Relaxed structures: ScAgGa

In ScAgGa, every Sc atom was replaced by Ti, Zr or Hf. Each began in the structure of ScAgGa, and the atoms and the lattice relaxed within its symmetry.

ScAgGa (Imm2), relaxed in PBEsol (our DFT code):
{"group": "Imm2", "cell": {"a": 4.422, "b": 6.393, "c": 7.637}, "sites": [["Ag", "4d", 0, 0.2419, 0.6447], ["Ga", "4d", 0, 0.2818, 0.3114], ["Sc", "2a", 0, 0, 0.9875], ["Sc", "2b", 0, 0.5, 0.97]]}

ScAgGa (Imm2), relaxed in r2SCAN+SOC (our DFT code):
{"group": "Imm2", "cell": {"a": 4.448, "b": 6.488, "c": 7.682}, "sites": [["Ag", "4d", 0, 0.2412, 0.6445], ["Ga", "4d", 0, 0.2868, 0.3114], ["Sc", "2a", 0, 0, 0.9894], ["Sc", "2b", 0, 0.5, 0.9684]]}

ScAgGa (Imm2), relaxed in MS-B86bl (VASP):
{"group": "Imm2", "cell": {"a": 4.445, "b": 6.535, "c": 7.694}, "sites": [["Ag", "4d", 0, 0.2354, 0.6441], ["Ga", "4d", 0, 0.2843, 0.3133], ["Sc", "2a", 0, 0, 0.9911], ["Sc", "2b", 0, 0.5, 0.9636]]}

ScAgGa (Imm2), relaxed in HSE03 (our DFT code):
{"group": "Imm2", "cell": {"a": 4.468, "b": 6.519, "c": 7.729}, "sites": [["Ag", "4d", 0, 0.2432, 0.6445], ["Ga", "4d", 0, 0.285, 0.3116], ["Sc", "2a", 0, 0, 0.9874], ["Sc", "2b", 0, 0.5, 0.9699]]}

ScAgGa (Imm2), relaxed in HSE06 (our DFT code):
{"group": "Imm2", "cell": {"a": 4.463, "b": 6.513, "c": 7.723}, "sites": [["Ag", "4d", 0, 0.2438, 0.6445], ["Ga", "4d", 0, 0.2854, 0.3117], ["Sc", "2a", 0, 0, 0.987], ["Sc", "2b", 0, 0.5, 0.9704]]}

ScAgGa (Imm2), relaxed in LDA (CP2K):
{"group": "Imm2", "cell": {"a": 4.379, "b": 6.321, "c": 7.563}, "sites": [["Ag", "4d", 0, 0.2429, 0.6447], ["Ga", "4d", 0, 0.283, 0.3114], ["Sc", "2a", 0, 0, 0.9871], ["Sc", "2b", 0, 0.5, 0.9703]]}

TiAgGa (Amm2), relaxed in PBEsol (our DFT code):
{"group": "Amm2", "cell": {"a": 2.881, "b": 4.382, "c": 7.587}, "sites": [["Ag", "2b", 0.5, 0, 0.3551], ["Ga", "2b", 0.5, 0, 0.6885], ["Ti", "2a", 0, 0, 0.0217]]}

TiAgGa (Amm2), relaxed in r2SCAN+SOC (our DFT code):
{"group": "Amm2", "cell": {"a": 2.906, "b": 4.411, "c": 7.637}, "sites": [["Ag", "2b", 0.5, 0, 0.3551], ["Ga", "2b", 0.5, 0, 0.6885], ["Ti", "2a", 0, 0, 0.0217]]}

TiAgGa (Amm2), relaxed in HSE03 (our DFT code):
{"group": "Amm2", "cell": {"a": 2.899, "b": 4.433, "c": 7.674}, "sites": [["Ag", "2b", 0.5, 0, 0.355], ["Ga", "2b", 0.5, 0, 0.6885], ["Ti", "2a", 0, 0, 0.0217]]}

TiAgGa (Amm2), relaxed in HSE06 (our DFT code):
{"group": "Amm2", "cell": {"a": 2.895, "b": 4.429, "c": 7.667}, "sites": [["Ag", "2b", 0.5, 0, 0.355], ["Ga", "2b", 0.5, 0, 0.6885], ["Ti", "2a", 0, 0, 0.0217]]}

TiAgGa (Amm2), relaxed in LDA (CP2K):
{"group": "Amm2", "cell": {"a": 2.857, "b": 4.346, "c": 7.526}, "sites": [["Ag", "2b", 0.5, 0, 0.3551], ["Ga", "2b", 0.5, 0, 0.6884], ["Ti", "2a", 0, 0, 0.0217]]}

ZrAgGa (Amm2), relaxed in PBEsol (our DFT code):
{"group": "Amm2", "cell": {"a": 3.094, "b": 4.462, "c": 7.723}, "sites": [["Ag", "2b", 0.5, 0, 0.3551], ["Ga", "2b", 0.5, 0, 0.6885], ["Zr", "2a", 0, 0, 0.0217]]}

ZrAgGa (Amm2), relaxed in r2SCAN+SOC (our DFT code):
{"group": "Amm2", "cell": {"a": 3.141, "b": 4.488, "c": 7.768}, "sites": [["Ag", "2b", 0.5, 0, 0.355], ["Ga", "2b", 0.5, 0, 0.6885], ["Zr", "2a", 0, 0, 0.0217]]}

ZrAgGa (Amm2), relaxed in MS-B86bl (VASP):
{"group": "Amm2", "cell": {"a": 3.148, "b": 4.476, "c": 7.761}, "sites": [["Ag", "2b", 0.5, 0, 0.6448], ["Ga", "2b", 0.5, 0, 0.3123], ["Zr", "2a", 0, 0, 0.9777]]}

ZrAgGa (Amm2), relaxed in HSE03 (our DFT code):
{"group": "Amm2", "cell": {"a": 3.135, "b": 4.506, "c": 7.811}, "sites": [["Ag", "2b", 0.5, 0, 0.6449], ["Ga", "2b", 0.5, 0, 0.3116], ["Zr", "2a", 0, 0, 0.9783]]}

ZrAgGa (Amm2), relaxed in HSE06 (our DFT code):
{"group": "Amm2", "cell": {"a": 3.134, "b": 4.502, "c": 7.803}, "sites": [["Ag", "2b", 0.5, 0, 0.6449], ["Ga", "2b", 0.5, 0, 0.3116], ["Zr", "2a", 0, 0, 0.9783]]}

HfAgGa (Amm2), relaxed in PBEsol (our DFT code):
{"group": "Amm2", "cell": {"a": 3.057, "b": 4.449, "c": 7.698}, "sites": [["Ag", "2b", 0.5, 0, 0.355], ["Ga", "2b", 0.5, 0, 0.6885], ["Hf", "2a", 0, 0, 0.0217]]}

HfAgGa (Amm2), relaxed in r2SCAN+SOC (our DFT code):
{"group": "Amm2", "cell": {"a": 3.087, "b": 4.47, "c": 7.736}, "sites": [["Ag", "2b", 0.5, 0, 0.355], ["Ga", "2b", 0.5, 0, 0.6885], ["Hf", "2a", 0, 0, 0.0217]]}

HfAgGa (Amm2), relaxed in MS-B86bl (VASP):
{"group": "Amm2", "cell": {"a": 3.074, "b": 4.464, "c": 7.75}, "sites": [["Ag", "2b", 0.5, 0, 0.6447], ["Ga", "2b", 0.5, 0, 0.3124], ["Hf", "2a", 0, 0, 0.9777]]}

HfAgGa (Amm2), relaxed in HSE03 (our DFT code):
{"group": "Amm2", "cell": {"a": 3.097, "b": 4.498, "c": 7.799}, "sites": [["Ag", "2b", 0.5, 0, 0.6449], ["Ga", "2b", 0.5, 0, 0.3116], ["Hf", "2a", 0, 0, 0.9783]]}

HfAgGa (Amm2), relaxed in HSE06 (our DFT code):
{"group": "Amm2", "cell": {"a": 3.096, "b": 4.494, "c": 7.79}, "sites": [["Ag", "2b", 0.5, 0, 0.6449], ["Ga", "2b", 0.5, 0, 0.3116], ["Hf", "2a", 0, 0, 0.9783]]}

TiAgGa (Amm2), held on the lattice of ScAgGa, relaxed in r2SCAN (our DFT code):
{"group": "Amm2", "cell": {"a": 3.244, "b": 4.45, "c": 7.683}, "sites": [["Ag", "2b", 0.5, 0, 0.3549], ["Ga", "2b", 0.5, 0, 0.6886], ["Ti", "2a", 0, 0, 0.0216]]}

TiAgGa (started in Amm2), held on the lattice of ScAgGa, relaxed in PBEsol (our DFT code):
{"group": "Imm2", "cell": {"a": 4.423, "b": 6.39, "c": 7.638}, "sites": [["Ag", "4d", 0, 0.2502, 0.6451], ["Ga", "4d", 0, 0.2499, 0.3114], ["Ti", "2a", 0, 0, 0.9783], ["Ti", "2b", 0, 0.5, 0.9785]]}

TiAgGa (Amm2), held on the lattice of ScAgGa, relaxed in r2SCAN+SOC (our DFT code):
{"group": "Amm2", "cell": {"a": 3.244, "b": 4.447, "c": 7.682}, "sites": [["Ag", "2b", 0.5, 0, 0.355], ["Ga", "2b", 0.5, 0, 0.6886], ["Ti", "2a", 0, 0, 0.0216]]}

TiAgGa (Amm2), held on the lattice of ScAgGa, relaxed in HSE03 (our DFT code):
{"group": "Amm2", "cell": {"a": 3.262, "b": 4.469, "c": 7.728}, "sites": [["Ag", "2b", 0.5, 0, 0.355], ["Ga", "2b", 0.5, 0, 0.6885], ["Ti", "2a", 0, 0, 0.0217]]}

TiAgGa (Amm2), held on the lattice of ScAgGa, relaxed in HSE06 (our DFT code):
{"group": "Amm2", "cell": {"a": 3.258, "b": 4.464, "c": 7.722}, "sites": [["Ag", "2b", 0.5, 0, 0.355], ["Ga", "2b", 0.5, 0, 0.6885], ["Ti", "2a", 0, 0, 0.0217]]}
